Relaxed crystal structures

MnIr (Pnma), relaxed in r2SCAN:
{"group": "Pnma", "cell": {"a": 4.747, "b": 4.344, "c": 5.326}, "sites": [["Mn", "4c", 0.0948, 0.25, 0.1293], ["Ir", "4c", 0.0776, 0.25, 0.6233]]}

MnRu (Pnma), relaxed in r2SCAN:
{"group": "Pnma", "cell": {"a": 4.689, "b": 4.322, "c": 5.315}, "sites": [["Mn", "4c", 0.0894, 0.25, 0.1278], ["Ru", "4c", 0.0812, 0.25, 0.6219]]}

MnOs (Pnma), relaxed in r2SCAN:
{"group": "Pnma", "cell": {"a": 4.653, "b": 4.332, "c": 5.341}, "sites": [["Mn", "4c", 0.0892, 0.25, 0.1301], ["Os", "4c", 0.0758, 0.25, 0.6231]]}

MnOs (Pnma), relaxed in PBE:
{"group": "Pnma", "cell": {"a": 4.595, "b": 4.187, "c": 5.257}, "sites": [["Mn", "4c", 0.0825, 0.25, 0.1244], ["Os", "4c", 0.0882, 0.25, 0.6261]]}

ReMn (Pnma), no spin, relaxed in r2SCAN:
{"group": "Pnma", "cell": {"a": 4.604, "b": 4.251, "c": 5.172}, "sites": [["Mn", "4c", 0.0787, 0.25, 0.1278], ["Re", "4c", 0.1053, 0.25, 0.6204]]}

MnRh (Pnma), relaxed in r2SCAN:
{"group": "Pnma", "cell": {"a": 4.779, "b": 4.342, "c": 5.355}, "sites": [["Mn", "4c", 0.0951, 0.25, 0.1284], ["Rh", "4c", 0.0817, 0.25, 0.6219]]}

MnCu (Pnma), relaxed in r2SCAN:
{"group": "Pnma", "cell": {"a": 4.597, "b": 4.349, "c": 5.167}, "sites": [["Mn", "4c", 0.1013, 0.25, 0.1232], ["Cu", "4c", 0.0891, 0.25, 0.6267]]}

MnCu (Pmna), relaxed in r2SCAN:
{"group": "Pmna", "cell": {"a": 3.49, "b": 3.866, "c": 7.64}, "sites": [["Mn", "4h", 0, 0.2342, 0.1258], ["Cu", "4h", 0, 0.2674, 0.6264]]}
